Relaxed structures: Pm-3m YZn(110) on Pm-3m LuMg(110)

2 cells of YZn(110) on 2 of LuMg(110), with [1-1-1] along [1-11]; the film is strained by +4.4% and +4.4% in the plane and −3.1% along its normal. The learned potential PET-MAD placed the film on the substrate, for up to three pairs of terminations. DFT then relaxed up to 6 Å on each side of the interface, with the rest of the substrate held and the rest of the film rigid, and the same atoms of each slab alone.

The interface (10 Lu, 10 Mg, 10 Y and 10 Zn atoms), relaxed in r2SCAN+rVV10:
40
Lattice="3.7097 5.2462 0 -3.7097 5.2462 0 0 0 35.84" pbc="T T F"
Mg -1.853 2.622 6.612
Mg -1.853 7.869 6.612
Lu -3.707 5.245 6.831
Lu 0.003 5.245 6.831
Lu -0.001 2.623 9.219
Lu -0.001 7.87 9.219
Mg -1.854 5.245 9.345
Mg 1.856 5.245 9.345
Lu 0 0 11.874
Mg -1.855 2.623 11.874
Mg 1.855 2.623 11.874
Lu 0 5.246 11.874
Lu -0.001 2.623 14.47
Mg -1.857 5.245 14.53
Mg 1.855 5.245 14.531
Lu -0.001 7.867 14.47
Mg -1.856 7.864 17.019
Mg 1.853 7.862 17.018
Lu -0.004 5.24 17.191
Lu -0.002 10.487 17.192
Zn -1.857 5.246 19.478
Zn 1.851 5.245 19.476
Y 0.001 2.621 19.69
Y 0.001 7.866 19.69
Y -0.009 5.243 22.042
Y 3.7 5.243 22.04
Zn 1.852 2.619 22.082
Zn 1.852 7.866 22.082
Y -0.003 2.623 24.49
Zn -1.858 5.246 24.49
Zn 1.851 5.246 24.49
Y -0.003 7.869 24.49
Zn 1.851 2.62 26.935
Y 0 5.244 26.906
Zn 1.851 7.866 26.935
Y 0 10.49 26.906
Y -0.007 2.619 29.272
Zn -1.86 5.241 29.287
Zn 1.849 5.241 29.287
Y -0.007 7.865 29.272

The strained slab of Pm-3m YZn(110) alone (10 Y and 10 Zn atoms), relaxed in r2SCAN+rVV10:
20
Lattice="3.7097 5.2462 0 -3.7097 5.2462 0 0 0 23.04" pbc="T T F"
Y -0.005 2.624 6.715
Y -0.005 7.87 6.715
Zn -1.861 5.247 6.756
Zn 1.849 5.247 6.756
Zn 1.849 2.624 9.048
Zn 1.849 7.87 9.048
Y -0.007 5.247 9.099
Y 3.703 5.247 9.099
Y -0.006 2.625 11.519
Zn -1.861 5.248 11.519
Zn 1.849 5.248 11.519
Y -0.006 7.871 11.519
Y -0.003 5.246 13.934
Y 3.707 5.246 13.934
Zn 1.849 2.622 13.963
Zn 1.849 7.868 13.963
Y -0.01 2.621 16.301
Zn -1.863 5.244 16.316
Zn 1.847 5.244 16.316
Y -0.01 7.867 16.301
